Relaxed crystal structures

Ti2Ta2O9 (Pmmn), relaxed in r2SCAN:
{"group": "Pmmn", "origin": 2, "cell": {"a": 15.07, "b": 3.8, "c": 6.468}, "sites": [["Ta", "4f", 0.126, 0.25, 0.2709], ["Ti", "4f", 0.0475, 0.25, 0.8171], ["O", "2a", 0.25, 0.25, 0.3259], ["O", "4f", 0.1453, 0.25, 0.9698], ["O", "4f", 0.0864, 0.25, 0.5566], ["O", "4f", 0.9909, 0.25, 0.1513], ["O", "4f", 0.9038, 0.25, 0.7408]]}

As2Te2O9 (R-3c), relaxed in r2SCAN:
{"group": "R-3c", "cell": {"a": 4.926, "c": 46.489}, "sites": [["As", "12c", 0, 0, 0.3333], ["Te", "12c", 0, 0, 0.0598], ["O", "18e", 0.6482, 0, 0.25], ["O", "36f", 0.3866, 0.3865, 0.0222]]}

Pa2Si2O9 (Pmmn), relaxed in r2SCAN:
{"group": "Pmmn", "origin": 2, "cell": {"a": 6.994, "b": 8.352, "c": 6.677}, "sites": [["Pa", "4e", 0.25, -0.0027, 0.1399], ["Si", "4e", 0.25, 0.0612, 0.6699], ["O", "2a", 0.25, 0.25, 0.1468], ["O", "2b", 0.25, 0.75, 0.1007], ["O", "2a", 0.25, 0.25, 0.622], ["O", "4e", 0.25, 0.9683, 0.4599], ["O", "8g", 0.0736, 0.0164, 0.8211]]}

Th2Pa2O9 (P-3m1), relaxed in r2SCAN:
{"group": "P-3m1", "cell": {"a": 3.907, "c": 13.857}, "sites": [["Pa", "2c", 0, 0, 0.1505], ["Th", "2d", "1/3", "2/3", 0.3812], ["O", "1a", 0, 0, 0], ["O", "2c", 0, 0, 0.3205], ["O", "2d", "1/3", "2/3", 0.2094], ["O", "2d", "1/3", "2/3", 0.8752], ["O", "2d", "1/3", "2/3", 0.5593]]}

Ti2Ta2O9 (I41/amd), relaxed in r2SCAN:
{"group": "I4_1/amd", "origin": 1, "cell": {"a": 3.833, "c": 44.96}, "sites": [["Ta", "8e", 0, 0, 0.0424], ["Ti", "8e", 0, 0, 0.3493], ["O", "4a", 0, 0, 0], ["O", "8e", 0, 0, 0.0902], ["O", "8e", 0, 0, 0.2075], ["O", "8e", 0, 0, 0.304], ["O", "8e", 0, 0, 0.3924]]}

Ti2Ta2O9 (P2/m), relaxed in r2SCAN:
{"group": "P2/m", "cell": {"a": 11.422, "b": 3.793, "c": 3.864, "beta": 99.5}, "sites": [["Ta", "2m", 0.1691, 0, 0.0611], ["Ti", "2n", 0.3986, 0.5, 0.2042], ["O", "1a", 0, 0, 0], ["O", "2m", 0.1717, 0, 0.5783], ["O", "2n", 0.2158, 0.5, 0.1049], ["O", "2m", 0.3609, 0, 0.1792], ["O", "2n", 0.4307, 0.5, 0.7155]]}

Ti2Ta2O9 (Cmcm), relaxed in r2SCAN:
{"group": "Cmcm", "cell": {"a": 3.789, "b": 10.225, "c": 17.287}, "sites": [["Ta", "8f", 0, 0.197, 0.144], ["Ti", "8f", 0, 0.9249, 0.0752], ["O", "8f", 0, 0.7385, 0.1283], ["O", "8f", 0, 0.3775, 0.0836], ["O", "8f", 0, 0.019, 0.1686], ["O", "8f", 0, 0.1037, 0.0364], ["O", "4c", 0, 0.2503, 0.25]]}

Ti2Nb2O9 (Pmmn), relaxed in r2SCAN:
{"group": "Pmmn", "origin": 2, "cell": {"a": 15.172, "b": 3.789, "c": 6.438}, "sites": [["Nb", "4f", 0.127, 0.25, 0.2729], ["Ti", "4f", 0.0465, 0.25, 0.8199], ["O", "2a", 0.25, 0.25, 0.3301], ["O", "4f", 0.1448, 0.25, 0.9711], ["O", "4f", 0.0852, 0.25, 0.5568], ["O", "4f", 0.9905, 0.25, 0.1483], ["O", "4f", 0.9042, 0.25, 0.7403]]}

Ti2Nb2O9 (Cmcm), relaxed in r2SCAN:
{"group": "Cmcm", "cell": {"a": 3.776, "b": 10.123, "c": 17.526}, "sites": [["Nb", "8f", 0, 0.1974, 0.1462], ["Ti", "8f", 0, 0.9241, 0.072], ["O", "8f", 0, 0.7404, 0.1284], ["O", "8f", 0, 0.3797, 0.082], ["O", "8f", 0, 0.0207, 0.1678], ["O", "8f", 0, 0.1046, 0.0362], ["O", "4c", 0, 0.255, 0.25]]}

Ti2Ta2O9 (C2/m), relaxed in r2SCAN:
{"group": "C2/m", "cell": {"a": 10.137, "b": 3.793, "c": 9.635, "beta": 118.36}, "sites": [["Ta", "4i", 0.3312, 0, 0.2948], ["Ti", "4i", -0.0054, 0, 0.1528], ["O", "4i", 0.8547, 0, 0.2592], ["O", "4i", 0.4553, 0, 0.1682], ["O", "4i", 0.1765, 0, 0.3473], ["O", "4i", 0.1381, 0, 0.0747], ["O", "2d", 0, 0.5, 0.5]]}

Ti2Ta2O9 (C2/m), relaxed in r2SCAN:
{"group": "C2/m", "cell": {"a": 15.651, "b": 3.8, "c": 6.463, "beta": 106.2}, "sites": [["Ta", "4i", 0.3764, 0, 0.3553], ["Ti", "4i", 0.2975, 0, 0.8487], ["O", "4i", 0.3959, 0, 0.0682], ["O", "4i", 0.3358, 0, 0.614], ["O", "4i", 0.2408, 0, 0.1449], ["O", "4i", 0.1535, 0, 0.6759], ["O", "2d", 0, 0.5, 0.5]]}
